Relaxed point defects in CeGa4 (Imma)

Each is one defect in a periodic cell, named by the atoms that it adds and removes. Nearby atoms may have rearranged, and its site needn't be the most stable one. Unless it was free, the lattice is the bulk crystal's, which may come from another functional.

One Ce vacancy (Ce11Ga48, net moment 0.9 μB), relaxed in r2SCAN:
59
Lattice="-6.5754 3.2571 6.9084 -8.7681 -6.5143 -0.0009 10.9608 -3.2571 6.9101" pbc="T T T"
Ga -0.001 -0.118 0.09
Ce -6.537 -4.889 1.541
Ga -2.193 -1.608 1.514
Ga -4.394 -6.806 2.738
Ga -4.405 -2.944 2.8
Ga 0.019 -2.896 2.758
Ga -4.372 -0.281 2.771
Ga 0.008 -0.146 2.84
Ga -2.191 -6.83 4.161
Ga -6.624 -6.698 4.242
Ga -6.64 -3.081 4.239
Ga -2.17 -2.893 4.206
Ga 2.199 -2.907 4.209
Ga -6.587 -0.357 4.197
Ga -2.136 -0.192 4.241
Ce -4.359 -4.877 5.33
Ce -0.004 -4.885 5.308
Ce 4.385 -4.884 5.303
Ga -4.382 -1.619 5.35
Ce -4.402 1.63 5.335
Ga -0.006 -8.136 5.366
Ga -8.758 -1.739 5.427
Ga 4.386 -1.615 5.375
Ga 0.017 -1.501 5.425
Ga -2.202 -6.478 6.928
Ga -6.72 -6.328 6.885
Ga -10.8 -3.444 6.888
Ga -6.718 -3.437 6.881
Ga 6.556 -3.301 6.928
Ga -2.055 0.169 6.888
Ga 2.197 -6.415 6.974
Ga 6.594 -6.368 6.99
Ga -2.174 -3.353 6.971
Ga 2.196 -3.383 6.976
Ga -6.589 0.093 6.96
Ga -8.775 -4.889 8.188
Ga -4.395 -4.888 8.431
Ga -0.007 -4.906 8.418
Ga 4.377 -4.889 8.409
Ga -4.361 1.641 8.428
Ce -0.016 -8.143 8.47
Ce 0.013 -1.664 8.519
Ce -8.768 -1.589 8.523
Ce -4.389 -1.618 8.475
Ce 4.365 -1.632 8.502
Ga -6.587 -3.541 9.61
Ga -2.18 0.306 9.621
Ga 2.173 0.312 9.616
Ga 2.207 -6.357 9.724
Ga -2.158 -6.225 9.681
Ga -2.184 -3.563 9.677
Ga 2.188 -3.609 9.676
Ga -4.391 -6.2 11.101
Ga -4.399 -3.559 11.098
Ga 0.012 -3.615 11.143
Ga -0.006 0.309 11.079
Ga 0.08 -6.331 11.156
Ce 2.194 -1.617 12.219
Ga -2.192 -4.897 12.255

One Ga vacancy (Ce12Ga47), relaxed in r2SCAN:
59
Lattice="-6.5754 3.2571 6.9084 -8.7681 -6.5143 -0.0009 10.9608 -3.2571 6.9101" pbc="T T T"
Ga -2.171 -1.639 1.536
Ce -6.557 -4.926 1.597
Ga -4.389 -0.31 2.641
Ga -4.389 -2.957 2.726
Ga 0.003 -2.965 2.731
Ga 0.028 -0.337 2.721
Ga -4.34 -6.843 2.773
Ga 2.227 -2.967 4.139
Ga -6.551 -6.835 4.202
Ga -2.192 -6.712 4.191
Ga -6.573 -2.978 4.178
Ga -2.201 -2.989 4.161
Ga -6.567 -0.314 4.165
Ga -2.211 -0.315 4.178
Ce -8.764 -4.901 5.311
Ce 0.006 -4.879 5.344
Ce 4.362 -4.921 5.342
Ce -4.393 1.625 5.323
Ga -0.1 -8.2 5.383
Ce -4.385 -4.885 5.353
Ga 4.489 -1.691 5.384
Ga -8.766 -1.646 5.384
Ga -4.384 -1.633 5.408
Ga 0.005 -1.645 5.378
Ga 6.571 -3.123 6.74
Ga 2.19 -9.707 6.872
Ga -2.197 -6.608 6.878
Ga 2.17 -6.644 6.855
Ga -10.944 -3.303 6.929
Ga -6.586 -3.242 6.916
Ga -2.204 -3.185 6.88
Ga 2.199 -3.168 6.86
Ga -10.967 -0.064 6.883
Ga -6.564 -0.063 6.896
Ga 2.2 -0.053 6.918
Ga -2.192 -0.014 6.937
Ga -8.779 -4.937 8.422
Ga 4.374 -4.906 8.442
Ce 0.008 -8.158 8.515
Ga -4.531 -4.935 8.469
Ga 0 -4.907 8.454
Ce -0.006 -1.667 8.476
Ce -8.772 -1.634 8.493
Ce -4.383 -1.648 8.528
Ce 4.36 -1.632 8.521
Ga -4.263 1.571 8.463
Ga -2.191 -6.221 9.628
Ga 2.209 -6.235 9.612
Ga -2.221 -3.599 9.621
Ga 2.191 -3.589 9.63
Ga -6.627 -3.583 9.669
Ga -1.98 0.285 9.811
Ga 1.983 0.293 9.8
Ga -4.419 -6.223 11.051
Ga 0.012 -6.221 11.089
Ga -4.408 -3.574 11.085
Ga -0.014 -3.553 11.07
Ga -2.192 -4.91 12.294
Ce 2.208 -1.659 12.252
